Relaxed structures: Fm-3m Ag(111) on I-42d AgAlSe2(103)

8 cells of Ag(111) on 1 of AgAlSe2(103), with [10-1] along [010]; the film is strained by +4.8% and +3.5% in the plane and −3.2% along its normal. The learned potential PET-MAD placed the film on the substrate, for up to three pairs of terminations. DFT then relaxed up to 6 Å on each side of the interface, with the rest of the substrate held and the rest of the film rigid, and the same atoms of each slab alone.

The interface (Ag52Al12Se24), relaxed in r2SCAN+rVV10:
88
Lattice="5.9761 0 0 -2.9881 10.4845 0 0 0 43.2" pbc="T T F"
Se -1.638 8.94 7.026
Se -1.278 5.257 8.143
Al -0.579 7.537 8.392
Ag -2.552 9.796 9.227
Se 4.563 1.524 9.283
Al -0.337 3.574 9.458
Se 1.244 7.983 9.863
Ag 3.106 6.109 10.092
Se 1.685 3.844 10.584
Al 3.024 1.856 11.048
Se -1.323 10.432 11.468
Al 0.02 8.47 11.836
Se -1.493 6.664 12.322
Ag 0.016 4.475 12.537
Se 4.264 2.513 13.008
Ag 0 0.531 13.395
Se 1.494 8.847 13.67
Al 2.988 7.05 14.17
Se 1.712 5.068 14.557
Al 2.988 3.086 14.945
Se 1.494 1.289 15.445
Ag 0 9.605 15.72
Se -1.712 7.623 16.107
Ag 0 5.64 16.495
Se 4.482 3.472 16.769
Al 0 1.675 17.27
Se 1.712 10.178 17.657
Al 2.988 8.195 18.044
Se 1.494 6.399 18.545
Ag 2.988 4.23 18.819
Se 1.276 2.248 19.207
Ag 2.988 0.265 19.594
Se -1.494 8.581 19.869
Al 0.021 6.796 20.396
Se -1.276 4.81 20.744
Al 0.01 2.843 21.134
Se 4.52 1.006 21.554
Ag 2.937 9.228 21.958
Se 1.282 7.261 22.378
Ag 3.147 5.396 22.784
Se 1.518 3.267 22.967
Al 2.97 1.409 23.327
Se -1.213 9.884 23.756
Al 0.241 8.041 24.477
Ag -0.14 4.13 24.842
Se -1.529 6.392 24.848
Ag 2.426 9.478 24.881
Se 4.427 1.775 25.145
Ag 2.764 5.914 27.046
Ag 1.19 8.445 27.027
Ag 2.775 0.648 27.065
Ag 1.341 3.285 27.146
Ag -0.105 5.855 27.128
Ag -1.746 8.537 27.054
Ag -0.086 0.63 27.17
Ag 4.253 3.417 27.198
Ag -0.21 7.644 29.348
Ag 2.773 7.66 29.337
Ag -1.64 10.233 29.342
Ag 1.308 10.22 29.343
Ag -0.184 2.397 29.378
Ag 2.806 2.357 29.381
Ag 1.338 5.048 29.354
Ag 4.287 5.058 29.389
Ag 1.296 1.503 31.627
Ag 4.284 1.503 31.627
Ag -0.198 4.124 31.627
Ag 2.79 4.124 31.627
Ag -1.692 6.745 31.627
Ag 1.296 6.745 31.627
Ag -0.198 9.366 31.627
Ag 2.79 9.366 31.627
Ag 2.791 0.622 33.9
Ag 5.779 0.622 33.9
Ag 1.297 3.243 33.9
Ag 4.285 3.243 33.9
Ag -0.197 5.864 33.9
Ag 2.791 5.864 33.9
Ag -1.691 8.485 33.9
Ag 1.297 8.485 33.9
Ag -0.198 2.364 36.171
Ag 2.791 2.364 36.171
Ag 1.296 4.985 36.171
Ag 4.285 4.985 36.171
Ag -0.198 7.607 36.171
Ag 2.791 7.607 36.171
Ag -1.692 10.228 36.171
Ag 1.296 10.228 36.171

The strained slab of Fm-3m Ag(111) alone (Ag40), relaxed in r2SCAN+rVV10:
40
Lattice="5.9761 0 0 -2.9881 10.4845 0 0 0 22.4" pbc="T T F"
Ag -0.187 0.666 6.659
Ag 2.802 0.665 6.659
Ag 1.306 3.285 6.661
Ag 4.294 3.286 6.659
Ag -0.187 5.906 6.66
Ag 2.802 5.907 6.66
Ag -1.684 8.529 6.661
Ag 1.305 8.528 6.66
Ag -0.187 2.397 8.926
Ag 2.805 2.396 8.927
Ag 1.31 5.016 8.928
Ag 4.299 5.019 8.927
Ag -0.187 7.638 8.926
Ag 2.802 7.64 8.927
Ag -1.677 10.26 8.928
Ag 1.312 10.261 8.927
Ag 1.311 1.508 11.197
Ag 4.299 1.508 11.197
Ag -0.183 4.129 11.197
Ag 2.805 4.129 11.197
Ag -1.677 6.75 11.197
Ag 1.311 6.75 11.197
Ag -0.183 9.371 11.197
Ag 2.805 9.371 11.197
Ag 2.806 0.627 13.47
Ag 5.794 0.627 13.47
Ag 1.312 3.248 13.47
Ag 4.3 3.248 13.47
Ag -0.182 5.869 13.47
Ag 2.806 5.869 13.47
Ag -1.676 8.49 13.47
Ag 1.312 8.49 13.47
Ag -0.182 2.369 15.741
Ag 2.806 2.369 15.741
Ag 1.312 4.99 15.741
Ag 4.3 4.99 15.741
Ag -0.183 7.612 15.741
Ag 2.806 7.612 15.741
Ag -1.677 10.233 15.741
Ag 1.312 10.233 15.741

The interface (Ag52Al12Se24), relaxed in r2SCAN+rVV10:
88
Lattice="5.9761 0 0 -2.9881 10.4845 0 0 0 43.2" pbc="T T F"
Se 0.95 7.962 7.316
Se 1.466 3.709 7.771
Ag 2.786 9.402 8.103
Ag 2.403 6.085 8.425
Al 2.512 2.252 9.135
Se 1.773 0.008 9.187
Al 0.067 8.403 9.419
Ag 0.302 4.455 9.993
Se -1.458 6.587 9.976
Se 4.3 2.586 10.643
Ag -0.078 0.482 11.054
Se 1.474 8.781 11.352
Al 3.028 7.006 11.796
Se 1.683 5.048 12.197
Al 2.988 3.086 12.591
Se 1.494 1.289 13.092
Ag 0 9.605 13.366
Se -1.712 7.623 13.753
Ag 0 5.64 14.141
Se 4.482 3.472 14.415
Al 0 1.675 14.916
Se 1.712 10.178 15.303
Al 2.988 8.195 15.691
Se 1.494 6.399 16.191
Ag 2.988 4.23 16.465
Se 1.276 2.248 16.853
Ag 2.988 0.265 17.24
Se -1.494 8.581 17.515
Al 0 6.785 18.015
Se -1.276 4.803 18.402
Al 0 2.82 18.79
Se 4.482 1.024 19.29
Ag 2.988 9.34 19.565
Se 1.24 7.375 20.002
Ag 3.023 5.44 20.333
Se 1.537 3.249 20.554
Al 2.981 1.425 21.099
Se -1.278 9.93 21.488
Al -0.011 7.954 21.984
Ag -0.16 4.192 22.314
Se -1.649 6.294 22.459
Se 4.394 2.064 22.905
Ag 2.724 10.303 23.283
Se 1.318 8.258 23.98
Se 1.575 4.541 24.323
Al 3.015 6.552 24.487
Al 3.013 2.633 24.772
Se 1.664 0.609 24.956
Ag 3.173 4.804 26.741
Ag 0.104 4.851 26.702
Ag -1.499 7.354 26.662
Ag 1.58 7.441 26.791
Ag 0.15 9.938 26.805
Ag 3.003 10.082 26.822
Ag 4.543 2.255 26.852
Ag 1.482 2.31 26.991
Ag 0.056 6.587 29.011
Ag -1.426 9.129 29.047
Ag 0.029 1.308 29.12
Ag 3.059 1.285 29.101
Ag 1.575 4.019 29.094
Ag 4.592 3.988 29.068
Ag 3.053 6.553 29.07
Ag 1.571 9.176 29.062
Ag 1.55 0.429 31.342
Ag 4.538 0.429 31.342
Ag 0.056 3.051 31.342
Ag 3.044 3.051 31.342
Ag -1.438 5.672 31.342
Ag 1.55 5.672 31.342
Ag 0.056 8.293 31.342
Ag 3.044 8.293 31.342
Ag 1.551 2.169 33.615
Ag 4.539 2.169 33.615
Ag 0.057 4.79 33.615
Ag 3.045 4.79 33.615
Ag -1.437 7.411 33.615
Ag 1.551 7.411 33.615
Ag 0.057 10.032 33.615
Ag 3.045 10.032 33.615
Ag 0.057 1.291 35.886
Ag 3.045 1.291 35.886
Ag 1.551 3.912 35.886
Ag 4.539 3.912 35.886
Ag 0.057 6.533 35.886
Ag 3.045 6.533 35.886
Ag -1.437 9.154 35.886
Ag 1.551 9.154 35.886
